Relaxed surfaces of V3Ni13Cu2 (Cmmm)

Miller indices refer to the conventional cell with roughly a = 3.5 Å, b = 31.7 Å, c = 3.5 Å. A slab's termination, or an adsorbate's site, needn't be the most stable one. Unless it was free, the lattice is the bulk crystal's, which may come from another functional.

A (010) slab (2 Cu, 13 Ni and 3 V atoms, net moment 1.1 μB), relaxed in RPBE with the first 10 atoms held:
18
Lattice="3.5838 0 0 0 3.5794 0 0 0 28.9276" pbc="T T F"
Ni 0 0 10.933
Ni 1.792 1.79 10.933
Ni 1.792 0 12.646
V 0 1.79 12.693
Ni 0 0 14.487
Ni 1.792 1.79 14.487
V 1.792 0 16.29
Ni 0 1.79 16.29
Ni 0 0 18.093
Ni 1.792 1.79 18.093
Cu 0 0 7.265
Ni 1.792 1.79 7.381
Cu 1.792 0 9.12
Ni 0 1.79 9.061
Ni 1.792 0 19.942
V 0 1.79 19.9
Ni 0 0 21.596
Ni 1.792 1.79 21.596

A (010) slab with O added as an adsorbate (4 Cu, 26 Ni, 1 O and 6 V atoms, net moment 2.4 μB), relaxed in RPBE with the first 28 atoms held:
37
Lattice="3.5838 3.5794 0 -3.5838 3.5794 0 0 0 28.9276" pbc="T T F"
Cu 0 0 6.015
Cu 0 3.579 6.015
Ni -1.792 1.79 6.131
Ni 1.792 1.79 6.131
Ni 0 1.79 7.811
Ni 0 5.369 7.811
Cu -1.792 3.579 7.87
Cu 1.792 3.579 7.87
Ni 0 0 9.683
Ni -1.792 1.79 9.683
Ni 1.792 1.79 9.683
Ni 0 3.579 9.683
V 0 1.79 11.443
Ni -1.792 3.579 11.396
Ni 1.792 3.579 11.396
V 0 5.369 11.443
Ni 0 0 13.237
Ni -1.792 1.79 13.237
Ni 1.792 1.79 13.237
Ni 0 3.579 13.237
Ni 0 1.79 15.04
V -1.792 3.579 15.04
V 1.792 3.579 15.04
Ni 0 5.369 15.04
Ni 0 0 16.843
Ni -1.792 1.79 16.843
Ni 1.792 1.79 16.843
Ni 0 3.579 16.843
V 0 1.79 18.644
Ni -1.792 3.58 18.565
V 0 5.369 18.644
Ni 1.792 3.579 18.768
Ni -1.792 1.837 20.398
Ni -3.537 3.58 20.397
Ni -0.048 3.579 20.398
Ni -1.792 5.321 20.398
O -1.793 3.579 21.337

A (010) slab with CO added as an adsorbate (1 C, 4 Cu, 26 Ni, 1 O and 6 V atoms), relaxed in RPBE with the first 28 atoms held:
38
Lattice="3.5838 3.5794 0 -3.5838 3.5794 0 0 0 28.9276" pbc="T T F"
Ni 0 0 6.082
Ni -1.792 1.79 6.082
Ni 1.792 1.79 6.082
Ni 0 3.579 6.082
Ni -1.792 3.579 7.736
Ni 1.792 3.579 7.736
V 0 1.79 7.777
V 0 5.369 7.777
Ni 0 0 9.585
Ni -1.792 1.79 9.585
Ni 1.792 1.79 9.585
Ni 0 3.579 9.585
Ni 0 1.79 11.388
V -1.792 3.579 11.388
V 1.792 3.579 11.388
Ni 0 5.369 11.388
Ni 0 0 13.19
Ni -1.792 1.79 13.19
Ni 1.792 1.79 13.19
Ni 0 3.579 13.19
V 0 1.79 14.984
Ni -1.792 3.579 15.031
Ni 1.792 3.579 15.031
V 0 5.369 14.984
Ni 0 0 16.745
Ni -1.792 1.79 16.745
Ni 1.792 1.79 16.745
Ni 0 3.579 16.745
Ni 0 1.79 18.517
Cu -1.792 3.579 18.591
Cu 1.792 3.579 18.591
Ni 0 5.369 18.593
Ni -1.489 1.79 20.407
Ni 1.489 1.79 20.408
Cu 0 3.828 20.46
Cu 0 6.91 20.46
C 0 1.79 21.617
O 0 1.79 22.814

A (010) slab with CO added as an adsorbate (1 C, 4 Cu, 26 Ni, 1 O and 6 V atoms, net moment 1.3 μB), relaxed in RPBE with the first 28 atoms held:
38
Lattice="3.5838 3.5794 0 -3.5838 3.5794 0 0 0 28.9276" pbc="T T F"
Ni 0 0 6.082
Ni -1.792 1.79 6.082
Ni 1.792 1.79 6.082
Ni 0 3.579 6.082
Ni -1.792 3.579 7.736
Ni 1.792 3.579 7.736
V 0 1.79 7.777
V 0 5.369 7.777
Ni 0 0 9.585
Ni -1.792 1.79 9.585
Ni 1.792 1.79 9.585
Ni 0 3.579 9.585
Ni 0 1.79 11.388
V -1.792 3.579 11.388
V 1.792 3.579 11.388
Ni 0 5.369 11.388
Ni 0 0 13.19
Ni -1.792 1.79 13.19
Ni 1.792 1.79 13.19
Ni 0 3.579 13.19
V 0 1.79 14.984
Ni -1.792 3.579 15.031
Ni 1.792 3.579 15.031
V 0 5.369 14.984
Ni 0 0 16.745
Ni -1.792 1.79 16.745
Ni 1.792 1.79 16.745
Ni 0 3.579 16.745
Ni 0 1.79 18.595
Cu -1.792 3.603 18.56
Cu 1.792 3.556 18.56
Ni -0.002 5.369 18.597
Ni -1.792 1.79 20.254
Cu -3.583 3.58 20.395
Cu 0.001 3.579 20.395
Ni -1.79 5.37 20.441
C 1.759 1.8 22.193
O 1.737 1.808 23.354

A (010) slab with CO added as an adsorbate (1 C, 4 Cu, 26 Ni, 1 O and 6 V atoms), relaxed in RPBE with the first 28 atoms held:
38
Lattice="3.5838 3.5794 0 -3.5838 3.5794 0 0 0 28.9276" pbc="T T F"
Ni 0 0 6.082
Ni -1.792 1.79 6.082
Ni 1.792 1.79 6.082
Ni 0 3.579 6.082
Ni -1.792 3.579 7.736
Ni 1.792 3.579 7.736
V 0 1.79 7.777
V 0 5.369 7.777
Ni 0 0 9.585
Ni -1.792 1.79 9.585
Ni 1.792 1.79 9.585
Ni 0 3.579 9.585
Ni 0 1.79 11.388
V -1.792 3.579 11.388
V 1.792 3.579 11.388
Ni 0 5.369 11.388
Ni 0 0 13.19
Ni -1.792 1.79 13.19
Ni 1.792 1.79 13.19
Ni 0 3.579 13.19
V 0 1.79 14.984
Ni -1.792 3.579 15.031
Ni 1.792 3.579 15.031
V 0 5.369 14.984
Ni 0 0 16.745
Ni -1.792 1.79 16.745
Ni 1.792 1.79 16.745
Ni 0 3.579 16.745
Cu -1.793 3.579 18.473
Ni 0 1.791 18.631
Cu 1.793 3.579 18.558
Ni 0 5.368 18.631
Ni -1.792 2.151 20.422
Ni -1.793 5.008 20.422
Cu 0.3 3.58 20.476
Cu 3.285 3.579 20.48
C -1.823 3.58 21.687
O -1.823 3.58 22.882
